Relaxed crystal structures

Sc2O3 (Ia-3), relaxed in r2SCANh:
{"group": "Ia-3", "cell": {"a": 9.822}, "sites": [["Sc", "8a", 0, 0, 0], ["Sc", "24d", 0.2859, 0, 0.25], ["O", "48e", 0.0955, 0.1413, 0.6313]]}

Sc2In8O11 (I4/m), relaxed in r2SCAN:
{"group": "I4/m", "cell": {"a": 8.746, "c": 9.729}, "sites": [["Sc", "4e", 0, 0, 0.1933], ["In", "16i", 0.1903, 0.3913, 0.1428], ["O", "2a", 0, 0, 0], ["O", "16i", 0.099, 0.2032, 0.2661], ["O", "4d", 0, 0.5, 0.25]]}

In14O15 (Cm), relaxed in r2SCAN:
{"group": "Cm", "cell": {"a": 12.256, "b": 9.712, "c": 8.821, "beta": 97.1}, "sites": [["In", "4b", 0, 0.189, 0], ["In", "4b", 0.1472, 0.1462, 0.4202], ["In", "4b", 0.2794, 0.1417, 0.8487], ["In", "4b", 0.4321, 0.1414, 0.2958], ["In", "4b", 0.5745, 0.1425, 0.7024], ["In", "4b", 0.729, 0.143, 0.1411], ["In", "4b", 0.86, 0.1448, 0.5736], ["O", "4b", 0.0783, 0.2633, 0.216], ["O", "4b", 0.2157, 0.2469, 0.6365], ["O", "4b", 0.3548, 0.2176, 0.0726], ["O", "4b", 0.5038, 0.2549, 0.4988], ["O", "4b", 0.6466, 0.2345, 0.9222], ["O", "4b", 0.7916, 0.2438, 0.358], ["O", "4b", 0.928, 0.2626, 0.7793], ["O", "2a", 0.9463, 0, 0.0292]]}

In18O19 (Imm2), relaxed in r2SCANh:
{"group": "Imm2", "cell": {"a": 11.844, "b": 9.631, "c": 11.573}, "sites": [["In", "4d", 0, 0.185, 0], ["In", "4d", 0, 0.146, 0.3169], ["In", "4d", 0, 0.1465, 0.6547], ["In", "8e", 0.3334, 0.147, 0.9884], ["In", "8e", 0.3337, 0.1427, 0.3226], ["In", "8e", 0.3249, 0.1413, 0.663], ["O", "4d", 0, 0.2844, 0.1665], ["O", "4d", 0, 0.2527, 0.8257], ["O", "4d", 0, 0.2526, 0.486], ["O", "8e", 0.3377, 0.2489, 0.1568], ["O", "8e", 0.3299, 0.2567, 0.8229], ["O", "8e", 0.3296, 0.2406, 0.4936], ["O", "2a", 0, 0, 0.0724]]}

In14O15 (Cm), relaxed in r2SCANh:
{"group": "Cm", "cell": {"a": 12.233, "b": 9.685, "c": 8.783, "beta": 97.24}, "sites": [["In", "4b", 0, 0.1897, 0], ["In", "4b", 0.1469, 0.1463, 0.4202], ["In", "4b", 0.2791, 0.1418, 0.8486], ["In", "4b", 0.4319, 0.1414, 0.2959], ["In", "4b", 0.5743, 0.1426, 0.7022], ["In", "4b", 0.7289, 0.143, 0.1414], ["In", "4b", 0.8598, 0.145, 0.5736], ["O", "4b", 0.0782, 0.2641, 0.2162], ["O", "4b", 0.2155, 0.2474, 0.6365], ["O", "4b", 0.3547, 0.2183, 0.0727], ["O", "4b", 0.5036, 0.2553, 0.4988], ["O", "4b", 0.6464, 0.2346, 0.9222], ["O", "4b", 0.7915, 0.2445, 0.3581], ["O", "4b", 0.9277, 0.2631, 0.7792], ["O", "2a", 0.949, 0, 0.0293]]}

In16O17 (Cm), relaxed in r2SCANh:
{"group": "Cm", "cell": {"a": 12.236, "b": 9.66, "c": 11.04, "beta": 115.59}, "sites": [["In", "4b", 0.995, 0.1891, 0.0025], ["In", "4b", 0.2477, 0.1472, 0.3725], ["In", "4b", 0.494, 0.1418, 0.7419], ["In", "4b", 0.7592, 0.1436, 0.126], ["In", "4b", -0.0021, 0.1439, 0.5006], ["In", "4b", 0.2366, 0.1423, 0.8698], ["In", "4b", 0.502, 0.1409, 0.2614], ["In", "4b", 0.7481, 0.1467, 0.6264], ["O", "4b", 0.1276, 0.2629, 0.1922], ["O", "4b", 0.3717, 0.2498, 0.5608], ["O", "4b", 0.6217, 0.2352, 0.9347], ["O", "4b", 0.8762, 0.246, 0.3151], ["O", "4b", 0.1197, 0.2498, 0.6853], ["O", "4b", 0.3681, 0.2179, 0.0656], ["O", "4b", 0.625, 0.2516, 0.4407], ["O", "4b", 0.8674, 0.2617, 0.8084], ["O", "2a", 0.9492, 0, 0.0282]]}

In16O17 (Cm), relaxed in r2SCAN:
{"group": "Cm", "cell": {"a": 12.261, "b": 9.687, "c": 11.077, "beta": 115.45}, "sites": [["In", "4b", 0.995, 0.1885, 0.0025], ["In", "4b", 0.2478, 0.1471, 0.3725], ["In", "4b", 0.4942, 0.1418, 0.7421], ["In", "4b", 0.7592, 0.1435, 0.1258], ["In", "4b", -0.0019, 0.1438, 0.5005], ["In", "4b", 0.2367, 0.1422, 0.8698], ["In", "4b", 0.5021, 0.1409, 0.2612], ["In", "4b", 0.7482, 0.1466, 0.6264], ["O", "4b", 0.1276, 0.2621, 0.192], ["O", "4b", 0.3718, 0.2493, 0.5608], ["O", "4b", 0.6219, 0.235, 0.9346], ["O", "4b", 0.8763, 0.2455, 0.3151], ["O", "4b", 0.1199, 0.2494, 0.6854], ["O", "4b", 0.3681, 0.2173, 0.0656], ["O", "4b", 0.6251, 0.2512, 0.4407], ["O", "4b", 0.8676, 0.2612, 0.8085], ["O", "2a", 0.947, 0, 0.0285]]}

In16O17 (I-4m2), relaxed in r2SCAN:
{"group": "I-4m2", "cell": {"a": 3.877, "c": 76.721}, "sites": [["In", "4f", 0, 0.5, 0.0176], ["In", "4f", 0, 0.5, 0.9552], ["In", "4f", 0, 0.5, 0.919], ["In", "4f", 0, 0.5, 0.1072], ["In", "4f", 0, 0.5, 0.1433], ["In", "4f", 0, 0.5, 0.8304], ["In", "4f", 0, 0.5, 0.7943], ["In", "4f", 0, 0.5, 0.232], ["O", "2a", 0, 0, 0], ["O", "4e", 0, 0, 0.0345], ["O", "4e", 0, 0, 0.5282], ["O", "4e", 0, 0, 0.0941], ["O", "4e", 0, 0, 0.5942], ["O", "4e", 0, 0, 0.1565], ["O", "4e", 0, 0, 0.6565], ["O", "4e", 0, 0, 0.2188], ["O", "4e", 0, 0, 0.7188]]}

In16O17 (Amm2), relaxed in r2SCAN:
{"group": "Amm2", "cell": {"a": 4.108, "b": 3.677, "c": 77.106}, "sites": [["In", "2a", 0, 0, 0], ["In", "2a", 0, 0, 0.0359], ["In", "2a", 0, 0, 0.1234], ["In", "2a", 0, 0, 0.1593], ["In", "2a", 0, 0, 0.2463], ["In", "2a", 0, 0, 0.7894], ["In", "2a", 0, 0, 0.8766], ["In", "2a", 0, 0, 0.9125], ["In", "2b", 0.5, 0, 0.3148], ["In", "2b", 0.5, 0, 0.3508], ["In", "2b", 0.5, 0, 0.4383], ["In", "2b", 0.5, 0, 0.4742], ["In", "2b", 0.5, 0, 0.5617], ["In", "2b", 0.5, 0, 0.5976], ["In", "2b", 0.5, 0, 0.6851], ["In", "2b", 0.5, 0, 0.721], ["O", "2a", 0, 0, 0.2722], ["O", "2a", 0, 0, 0.3063], ["O", "2a", 0, 0, 0.362], ["O", "2a", 0, 0, 0.4274], ["O", "2a", 0, 0, 0.4854], ["O", "2a", 0, 0, 0.5509], ["O", "2a", 0, 0, 0.6088], ["O", "2a", 0, 0, 0.6743], ["O", "2a", 0, 0, 0.7322], ["O", "2b", 0.5, 0, 0.0471], ["O", "2b", 0.5, 0, 0.1126], ["O", "2b", 0.5, 0, 0.1705], ["O", "2b", 0.5, 0, 0.2359], ["O", "2b", 0.5, 0, 0.7985], ["O", "2b", 0.5, 0, 0.8658], ["O", "2b", 0.5, 0, 0.9237], ["O", "2b", 0.5, 0, 0.9891]]}
